Relaxed point defects in SiAs2 (Pbam)

Each is one defect in a periodic cell, named by the atoms that it adds and removes. Nearby atoms may have rearranged, and its site needn't be the most stable one. Unless it was free, the lattice is the bulk crystal's, which may come from another functional.

One interstitial Mn atom (As48MnSi24, charge +3, atomic moments summing to 4 μB), loosely relaxed in r2SCAN+rVV10:
73
Lattice="-10.1712 0 0 0 0 -10.949 0 -15.0469 0" pbc="T T T"
As -3.245 -11.845 -10.927
As -6.791 -3.1 -10.939
Si -0.94 -2.192 -10.933
As -2.862 -0.762 -10.915
Mn -3.543 -13.867 -9.129
As -6.165 -13.364 -9.13
As -0.461 -13.335 -9.134
Si -1.742 -11.31 -9.138
Si -7.013 -11.062 -9.132
As -5.584 -9.166 -9.135
As -0.903 -9.043 -9.123
As -4.653 -5.936 -9.118
As -9.213 -5.769 -9.132
Si -3.156 -4.095 -9.122
Si -8.249 -3.524 -9.113
As -4.182 -1.886 -9.128
As -9.711 -1.623 -9.115
As -7.373 -14.451 -7.285
Si -9.201 -12.908 -7.287
As -3.237 -11.841 -7.346
As -8.466 -10.663 -7.305
Si -4.15 -9.663 -7.318
As -2.298 -8.152 -7.275
As -7.92 -6.845 -7.297
Si -6.057 -5.347 -7.293
As -1.706 -4.423 -7.266
As -6.793 -3.099 -7.282
Si -0.942 -2.19 -7.3
As -2.86 -0.758 -7.325
As -0.456 -13.438 -5.476
As -6.049 -13.348 -5.486
Si -6.99 -11.088 -5.483
As -5.556 -9.184 -5.478
As -0.951 -9.227 -5.466
As -4.639 -5.881 -5.465
As -9.216 -5.787 -5.474
Si -3.202 -3.984 -5.464
Si -8.265 -3.535 -5.463
As -4.16 -1.717 -5.454
As -9.718 -1.633 -5.468
Si -1.854 -11.501 -5.439
As -7.326 -14.442 -3.662
Si -9.178 -12.921 -3.66
As -3.376 -11.953 -3.661
As -8.459 -10.667 -3.661
Si -4.12 -9.71 -3.657
As -2.278 -8.187 -3.654
As -7.904 -6.856 -3.648
Si -6.06 -5.338 -3.647
As -1.724 -4.396 -3.643
As -6.798 -3.095 -3.64
Si -0.978 -2.157 -3.644
As -2.821 -0.629 -3.644
Si -1.857 -11.502 -1.881
As -4.162 -1.715 -1.853
As -0.459 -13.437 -1.847
As -6.054 -13.345 -1.827
Si -6.995 -11.085 -1.827
As -5.559 -9.183 -1.841
As -0.954 -9.228 -1.824
As -4.637 -5.878 -1.823
As -9.214 -5.787 -1.839
Si -3.2 -3.982 -1.832
Si -8.26 -3.536 -1.818
As -9.718 -1.636 -1.816
As -7.377 -14.446 -0.036
Si -9.207 -12.906 -0.034
As -8.473 -10.661 -0.013
Si -4.151 -9.663 0
As -2.299 -8.148 -0.032
As -7.919 -6.847 0
Si -6.056 -5.348 0
As -1.706 -4.425 -0.017

One interstitial Mn atom (As48MnSi24, charge +1, atomic moments summing to 4 μB), relaxed in r2SCAN+rVV10:
73
Lattice="-10.1712 0 0 0 0 -10.949 0 -15.0469 0" pbc="T T T"
As -3.209 -11.862 -10.92
As -8.392 -10.654 -10.947
Si -4.09 -9.674 -10.937
Si -1.015 -2.191 -10.929
As -2.919 -0.747 -10.864
Mn -3.426 -13.879 -9.132
As -6.043 -13.379 -9.115
As -0.397 -13.327 -9.123
Si -1.706 -11.33 -9.124
Si -6.928 -11.098 -9.123
As -5.525 -9.181 -9.123
As -0.876 -9.059 -9.118
As -4.702 -5.923 -9.128
As -9.256 -5.795 -9.14
Si -3.229 -4.06 -9.131
Si -8.304 -3.548 -9.127
As -4.298 -1.886 -9.141
As -9.754 -1.65 -9.127
As -2.922 -0.737 -7.412
As -7.321 -14.438 -7.277
Si -9.14 -12.891 -7.277
As -3.204 -11.857 -7.335
As -8.387 -10.658 -7.304
Si -4.09 -9.673 -7.306
As -2.257 -8.143 -7.272
As -7.952 -6.864 -7.31
Si -6.109 -5.348 -7.301
As -1.784 -4.413 -7.275
As -6.864 -3.114 -7.281
Si -1.019 -2.186 -7.33
As -0.403 -13.412 -5.467
As -5.994 -13.349 -5.472
Si -6.926 -11.094 -5.469
As -5.498 -9.184 -5.469
As -0.904 -9.214 -5.462
As -4.686 -5.851 -5.47
As -9.268 -5.827 -5.483
Si -3.264 -3.937 -5.459
Si -8.351 -3.568 -5.474
As -9.786 -1.658 -5.49
Si -1.8 -11.483 -5.438
As -4.209 -1.699 -5.449
As -3.305 -11.943 -3.654
As -8.396 -10.656 -3.65
As -7.934 -6.865 -3.658
Si -6.116 -5.321 -3.655
Si -1.027 -2.177 -3.655
As -2.852 -0.645 -3.658
As -7.287 -14.426 -3.649
Si -9.131 -12.899 -3.647
Si -4.061 -9.709 -3.648
As -2.231 -8.174 -3.646
As -1.785 -4.404 -3.649
As -6.892 -3.092 -3.647
Si -1.803 -11.485 -1.857
Si -3.265 -3.936 -1.852
As -4.22 -1.696 -1.884
As -5.998 -13.352 -1.812
As -0.405 -13.413 -1.83
Si -6.929 -11.096 -1.82
As -5.499 -9.187 -1.83
As -0.907 -9.218 -1.819
As -4.682 -5.853 -1.838
As -9.27 -5.83 -1.841
Si -8.349 -3.572 -1.832
As -9.782 -1.659 -1.817
As -7.323 -14.435 -0.011
Si -9.144 -12.887 -0.017
As -2.259 -8.141 -0.024
As -7.947 -6.867 -0.007
Si -6.106 -5.348 -0.01
As -1.783 -4.417 -0.025
As -6.861 -3.114 -0.013

One interstitial Mn atom (As48MnSi24, charge -1, atomic moments summing to 2.1 μB), loosely relaxed in r2SCAN+rVV10:
73
Lattice="-10.1712 0 0 0 0 -10.949 0 -15.0469 0" pbc="T T T"
Si -9.347 -12.689 -10.948
As -7.848 -6.858 -10.947
Si -6.003 -5.342 -10.946
As -1.653 -4.422 -10.94
As -6.758 -3.111 -10.939
Si -0.932 -2.175 -10.946
Si -7.018 -10.876 -9.268
As -5.994 -13.85 -9.194
As -0.517 -13.346 -9.13
Si -1.967 -11.462 -9.127
As -0.984 -9.229 -9.094
As -5.555 -8.999 -9.141
As -4.576 -5.854 -9.119
As -9.162 -5.799 -9.13
Si -3.118 -3.969 -9.125
Si -8.236 -3.537 -9.122
As -4.067 -1.73 -9.124
As -9.693 -1.648 -9.107
As -7.456 -14.47 -7.275
Si -9.199 -12.832 -7.35
As -3.437 -11.893 -7.309
As -8.407 -10.615 -7.335
Si -4.179 -9.652 -7.31
As -2.313 -8.166 -7.284
As -7.84 -6.849 -7.305
Si -6.01 -5.319 -7.304
As -1.679 -4.447 -7.284
As -6.777 -3.086 -7.29
Si -0.937 -2.212 -7.291
As -2.761 -0.672 -7.287
As -6.104 -13.397 -5.479
As -0.426 -13.315 -5.478
Si -1.95 -11.47 -5.481
Si -6.981 -11.112 -5.482
As -5.595 -9.163 -5.477
As -0.984 -9.226 -5.474
As -4.608 -5.87 -5.471
As -9.156 -5.803 -5.479
Si -3.145 -3.99 -5.472
Si -8.241 -3.539 -5.47
As -9.697 -1.654 -5.468
As -4.082 -1.732 -5.479
As -7.457 -14.476 -3.694
As -3.428 -11.901 -3.654
As -2.313 -8.169 -3.672
As -2.76 -0.677 -3.657
Si -9.197 -12.834 -3.605
As -8.393 -10.625 -3.633
Si -4.17 -9.66 -3.649
As -7.841 -6.849 -3.641
Si -6.009 -5.32 -3.641
As -1.677 -4.449 -3.65
As -6.774 -3.087 -3.642
Si -0.933 -2.215 -3.649
As -5.996 -13.876 -1.766
As -0.515 -13.345 -1.824
Si -1.961 -11.458 -1.831
As -0.976 -9.226 -1.849
As -5.543 -9.002 -1.827
As -4.577 -5.855 -1.82
As -9.163 -5.798 -1.826
Si -3.117 -3.972 -1.821
Si -8.234 -3.538 -1.82
As -4.067 -1.737 -1.835
As -9.69 -1.649 -1.829
Si -6.997 -10.88 -1.69
As -7.358 -14.906 -0.007
Mn -7.071 -12.476 -0.013
As -3.447 -11.861 -0.01
As -8.676 -10.333 -0.019
Si -4.137 -9.593 -0.004
As -2.24 -8.152 -0.004
As -2.778 -0.655 0

One interstitial Mn atom (As48MnSi24, charge -3), loosely relaxed in r2SCAN+rVV10:
73
Lattice="-10.1712 0 0 0 0 -10.949 0 -15.0469 0" pbc="T T T"
As -7.2 -14.774 -10.938
Si -9.368 -12.735 -10.944
Si -4.174 -9.664 -10.946
As -7.832 -6.876 -10.934
Si -6 -5.345 -10.934
As -1.667 -4.411 -10.92
As -6.749 -3.111 -10.922
Si -0.943 -2.166 -10.93
As -2.78 -0.631 -10.938
Si -7.009 -11.083 -9.296
As -5.962 -13.562 -9.153
As -0.564 -13.403 -9.112
Si -1.989 -11.518 -9.115
As -0.997 -9.284 -9.082
As -5.583 -9.117 -9.121
As -4.572 -5.862 -9.107
As -9.155 -5.798 -9.123
Si -3.147 -3.94 -9.115
Si -8.235 -3.539 -9.11
As -4.075 -1.686 -9.105
As -9.686 -1.64 -9.101
As -8.411 -10.671 -7.389
As -7.437 -14.428 -7.311
Si -9.238 -12.874 -7.341
As -3.445 -11.909 -7.275
Si -4.197 -9.673 -7.291
As -2.332 -8.19 -7.28
As -7.835 -6.854 -7.29
Si -6.004 -5.324 -7.291
As -1.692 -4.423 -7.28
As -6.776 -3.092 -7.275
Si -0.933 -2.188 -7.277
As -2.745 -0.632 -7.276
As -6.153 -13.406 -5.469
As -0.451 -13.338 -5.46
Si -1.946 -11.48 -5.467
Si -7.049 -11.136 -5.486
As -5.637 -9.192 -5.472
As -0.985 -9.231 -5.469
As -4.598 -5.87 -5.456
As -9.155 -5.801 -5.465
Si -3.148 -3.972 -5.459
Si -8.242 -3.538 -5.455
As -4.061 -1.717 -5.469
As -9.682 -1.638 -5.454
As -3.452 -11.913 -3.667
Si -4.192 -9.678 -3.653
As -2.325 -8.202 -3.66
As -7.4 -14.417 -3.605
Si -9.214 -12.868 -3.589
As -8.433 -10.65 -3.624
As -7.831 -6.858 -3.63
Si -6.003 -5.324 -3.625
As -1.689 -4.425 -3.626
As -6.772 -3.091 -3.626
Si -0.929 -2.192 -3.634
As -2.752 -0.643 -3.638
As -0.562 -13.393 -1.837
Si -1.992 -11.516 -1.827
As -0.976 -9.298 -1.835
As -5.575 -9.086 -1.827
As -4.569 -5.865 -1.806
As -9.149 -5.799 -1.809
Si -3.138 -3.95 -1.798
Si -8.232 -3.536 -1.799
As -4.077 -1.71 -1.825
As -9.686 -1.64 -1.804
As -5.908 -13.66 -1.742
Si -7.067 -10.975 -1.675
Mn -7.248 -12.44 -0.05
As -3.468 -11.928 -0.001
As -8.744 -10.374 -0.005
As -2.27 -8.223 0

One interstitial Mn atom (As48MnSi24, charge +5, atomic moments summing to 4 μB), loosely relaxed in r2SCAN+rVV10:
73
Lattice="-10.1712 0 0 0 0 -10.949 0 -15.0469 0" pbc="T T T"
As -3.332 -11.851 -10.924
Si -4.229 -9.66 -10.947
As -6.647 -3.054 -10.933
Si -0.875 -2.187 -10.935
As -2.827 -0.789 -10.914
Mn -3.597 -13.88 -9.128
As -6.231 -13.376 -9.125
As -0.541 -13.34 -9.13
Si -1.824 -11.317 -9.138
Si -7.093 -11.071 -9.131
As -5.664 -9.172 -9.135
As -0.977 -9.049 -9.126
As -4.612 -5.985 -9.12
As -9.103 -5.632 -9.132
Si -3.053 -4.184 -9.115
Si -8.127 -3.399 -9.11
As -4.083 -1.987 -9.135
As -9.662 -1.556 -9.117
As -7.441 -14.459 -7.279
Si -9.281 -12.927 -7.282
As -3.325 -11.848 -7.347
As -8.553 -10.678 -7.304
Si -4.228 -9.661 -7.319
As -2.364 -8.159 -7.273
As -7.908 -6.815 -7.297
Si -6 -5.351 -7.295
As -1.585 -4.459 -7.266
As -6.65 -3.053 -7.282
Si -0.875 -2.189 -7.307
As -2.822 -0.788 -7.325
As -0.537 -13.453 -5.474
As -6.123 -13.348 -5.475
Si -7.073 -11.087 -5.484
As -1.027 -9.252 -5.468
As -5.634 -9.188 -5.478
As -4.596 -5.925 -5.465
As -9.106 -5.642 -5.478
Si -3.096 -4.068 -5.461
Si -8.138 -3.407 -5.462
As -4.072 -1.815 -5.464
As -9.671 -1.569 -5.472
Si -1.944 -11.524 -5.44
As -7.4 -14.452 -3.661
Si -9.26 -12.941 -3.657
As -3.47 -11.963 -3.661
As -8.545 -10.684 -3.659
Si -4.195 -9.707 -3.658
As -2.34 -8.193 -3.658
As -7.901 -6.823 -3.649
Si -6.008 -5.341 -3.649
As -1.602 -4.425 -3.641
As -6.655 -3.043 -3.638
Si -0.908 -2.15 -3.647
As -2.785 -0.661 -3.646
Si -1.948 -11.526 -1.882
As -4.068 -1.817 -1.858
As -0.538 -13.452 -1.844
As -6.131 -13.349 -1.825
Si -7.077 -11.086 -1.826
As -1.029 -9.255 -1.834
As -5.636 -9.187 -1.842
As -4.596 -5.924 -1.827
As -9.102 -5.635 -1.84
Si -3.092 -4.069 -1.825
Si -8.132 -3.402 -1.815
As -9.669 -1.567 -1.815
As -7.445 -14.458 -0.036
Si -9.285 -12.928 -0.03
As -8.557 -10.678 -0.011
As -2.364 -8.157 -0.041
As -7.91 -6.814 -0.003
Si -6 -5.353 -0.002
As -1.585 -4.459 -0.011

One interstitial Mn atom (As48MnSi24, charge -2, atomic moments summing to 1.1 μB), relaxed in r2SCAN+rVV10:
73
Lattice="-10.1712 0 0 0 0 -10.949 0 -15.0469 0" pbc="T T T"
As -7.315 -14.828 -10.929
Si -4.175 -9.641 -10.945
As -2.279 -8.191 -10.947
As -7.834 -6.856 -10.931
Si -5.995 -5.334 -10.93
As -1.658 -4.416 -10.92
As -6.756 -3.106 -10.92
Si -0.933 -2.17 -10.927
As -2.779 -0.649 -10.932
Si -7.036 -10.956 -9.287
As -5.984 -13.696 -9.193
As -0.532 -13.382 -9.147
Si -1.979 -11.509 -9.122
As -1.01 -9.264 -9.09
As -5.568 -9.062 -9.109
As -4.569 -5.86 -9.104
As -9.158 -5.799 -9.115
Si -3.13 -3.958 -9.11
Si -8.235 -3.537 -9.106
As -4.074 -1.713 -9.105
As -9.69 -1.644 -9.09
Si -9.241 -12.864 -7.353
As -8.426 -10.654 -7.36
As -7.456 -14.44 -7.314
As -3.444 -11.921 -7.293
Si -4.188 -9.681 -7.292
As -2.331 -8.186 -7.28
As -7.834 -6.851 -7.286
Si -6.001 -5.323 -7.289
As -1.686 -4.439 -7.271
As -6.774 -3.093 -7.274
Si -0.935 -2.205 -7.273
As -2.752 -0.657 -7.277
As -6.147 -13.41 -5.469
As -0.457 -13.345 -5.475
Si -1.956 -11.491 -5.473
Si -7.03 -11.132 -5.482
As -5.619 -9.195 -5.47
As -0.999 -9.239 -5.468
As -4.604 -5.877 -5.452
As -9.16 -5.803 -5.464
Si -3.149 -3.986 -5.456
Si -8.241 -3.54 -5.455
As -4.067 -1.725 -5.464
As -9.689 -1.65 -5.452
As -3.441 -11.924 -3.656
As -2.329 -8.192 -3.66
As -7.444 -14.447 -3.629
Si -9.231 -12.864 -3.6
As -8.445 -10.645 -3.635
Si -4.183 -9.686 -3.649
As -7.836 -6.847 -3.626
Si -6.003 -5.32 -3.621
As -1.684 -4.441 -3.63
As -6.774 -3.089 -3.625
Si -0.932 -2.207 -3.634
As -2.755 -0.664 -3.634
As -0.534 -13.372 -1.813
Si -1.981 -11.502 -1.822
As -0.997 -9.266 -1.834
As -5.558 -9.043 -1.838
As -4.568 -5.858 -1.803
As -9.156 -5.796 -1.808
Si -3.124 -3.961 -1.801
Si -8.232 -3.533 -1.799
As -4.075 -1.726 -1.82
As -9.688 -1.643 -1.811
As -5.968 -13.789 -1.731
Si -7.071 -10.894 -1.688
Si -9.29 -12.726 -0.005
Mn -7.139 -12.427 -0.043
As -3.467 -11.9 -0.002
As -8.711 -10.333 -0.005

One interstitial Mn atom (As48MnSi24, atomic moments summing to 4.3 μB), loosely relaxed in r2SCAN+rVV10:
73
Lattice="-10.1712 0 0 0 0 -10.949 0 -15.0469 0" pbc="T T T"
As -7.941 -6.876 -10.944
Si -6.111 -5.346 -10.946
As -6.875 -3.117 -10.942
Si -1.029 -2.183 -10.906
As -2.927 -0.739 -10.866
Mn -3.418 -13.867 -9.153
As -6.027 -13.369 -9.12
As -0.389 -13.328 -9.136
Si -1.698 -11.33 -9.149
Si -6.915 -11.096 -9.14
As -5.511 -9.18 -9.143
As -0.863 -9.066 -9.13
As -4.708 -5.912 -9.111
As -9.26 -5.803 -9.13
Si -3.246 -4.041 -9.111
Si -8.311 -3.556 -9.101
As -4.313 -1.873 -9.131
As -9.758 -1.652 -9.112
As -3.195 -11.852 -7.352
As -2.94 -0.709 -7.406
As -7.315 -14.434 -7.282
Si -9.128 -12.893 -7.292
As -8.375 -10.66 -7.32
Si -4.076 -9.671 -7.322
As -2.249 -8.133 -7.291
As -7.949 -6.874 -7.301
Si -6.114 -5.349 -7.279
As -1.794 -4.395 -7.258
Si -1.044 -2.161 -7.324
As -6.875 -3.121 -7.247
As -0.394 -13.407 -5.481
As -5.971 -13.344 -5.476
Si -1.782 -11.47 -5.456
Si -6.905 -11.1 -5.485
As -5.488 -9.183 -5.484
As -0.891 -9.208 -5.478
As -9.278 -5.838 -5.479
As -9.802 -1.661 -5.48
As -4.696 -5.861 -5.45
Si -3.274 -3.943 -5.425
Si -8.375 -3.579 -5.445
As -4.235 -1.741 -5.418
Si -9.12 -12.901 -3.66
As -3.298 -11.943 -3.682
As -8.386 -10.659 -3.671
Si -4.054 -9.712 -3.665
As -2.228 -8.172 -3.66
As -2.874 -0.664 -3.653
As -7.273 -14.422 -3.649
As -7.94 -6.868 -3.646
Si -6.129 -5.316 -3.638
As -1.775 -4.414 -3.629
As -6.912 -3.088 -3.618
Si -1.039 -2.179 -3.642
Si -1.785 -11.475 -1.89
As -4.246 -1.732 -1.896
As -0.392 -13.408 -1.841
As -5.982 -13.344 -1.814
Si -6.91 -11.096 -1.843
As -5.491 -9.181 -1.848
As -0.9 -9.211 -1.83
As -4.691 -5.859 -1.827
As -9.284 -5.839 -1.824
Si -3.272 -3.943 -1.845
Si -8.373 -3.584 -1.807
As -9.796 -1.665 -1.8
As -7.32 -14.434 -0.008
Si -9.132 -12.887 -0.026
As -3.196 -11.861 -0.006
As -8.379 -10.655 -0.02
Si -4.079 -9.676 -0.011
As -2.256 -8.134 -0.031
As -1.796 -4.412 0

One interstitial Mn atom (As48MnSi24, charge +2, atomic moments summing to 4.6 μB), loosely relaxed in r2SCAN+rVV10:
73
Lattice="-10.1712 0 0 0 0 -10.949 0 -15.0469 0" pbc="T T T"
As -3.211 -11.846 -10.913
Si -4.111 -9.663 -10.935
Si -0.963 -2.212 -10.945
As -2.878 -0.771 -10.926
Mn -3.525 -13.881 -9.128
As -6.134 -13.36 -9.117
As -0.427 -13.327 -9.121
Si -1.71 -11.312 -9.121
Si -6.98 -11.063 -9.121
As -5.545 -9.171 -9.122
As -0.887 -9.044 -9.114
As -4.679 -5.926 -9.131
As -9.249 -5.791 -9.14
Si -3.2 -4.069 -9.134
Si -8.283 -3.551 -9.134
As -4.228 -1.86 -9.142
As -9.731 -1.645 -9.129
As -7.35 -14.433 -7.267
Si -9.174 -12.887 -7.271
As -3.204 -11.845 -7.335
As -8.427 -10.651 -7.292
Si -4.112 -9.667 -7.304
As -2.275 -8.142 -7.265
As -7.942 -6.856 -7.311
Si -6.088 -5.354 -7.306
As -1.757 -4.429 -7.277
As -6.832 -3.114 -7.299
Si -0.962 -2.214 -7.316
As -2.877 -0.775 -7.34
As -0.426 -13.426 -5.462
As -6.013 -13.34 -5.472
Si -6.954 -11.087 -5.468
As -5.517 -9.184 -5.466
As -0.932 -9.222 -5.458
As -4.664 -5.871 -5.479
As -9.248 -5.813 -5.482
Si -3.244 -3.958 -5.476
Si -8.301 -3.563 -5.484
As -9.744 -1.658 -5.478
As -4.203 -1.69 -5.464
Si -1.821 -11.496 -5.424
As -7.925 -6.867 -3.66
Si -6.089 -5.346 -3.658
As -1.776 -4.405 -3.655
As -6.839 -3.112 -3.655
Si -1.006 -2.18 -3.657
As -2.835 -0.636 -3.66
As -7.299 -14.42 -3.646
Si -9.151 -12.899 -3.645
As -3.338 -11.947 -3.648
As -8.424 -10.653 -3.648
Si -4.082 -9.707 -3.643
As -2.251 -8.173 -3.642
Si -1.822 -11.495 -1.863
As -4.203 -1.686 -1.869
As -0.428 -13.423 -1.833
As -6.017 -13.34 -1.807
Si -6.957 -11.086 -1.818
As -5.52 -9.182 -1.827
As -0.932 -9.223 -1.815
As -4.662 -5.869 -1.835
As -9.246 -5.812 -1.847
Si -3.244 -3.956 -1.844
Si -8.298 -3.562 -1.834
As -9.744 -1.659 -1.83
As -7.356 -14.431 -0.023
Si -9.178 -12.884 -0.02
As -8.434 -10.647 -0.005
As -2.275 -8.136 -0.023
As -7.94 -6.856 -0.008
Si -6.087 -5.353 -0.012
As -1.758 -4.428 -0.03
As -6.829 -3.114 -0.007
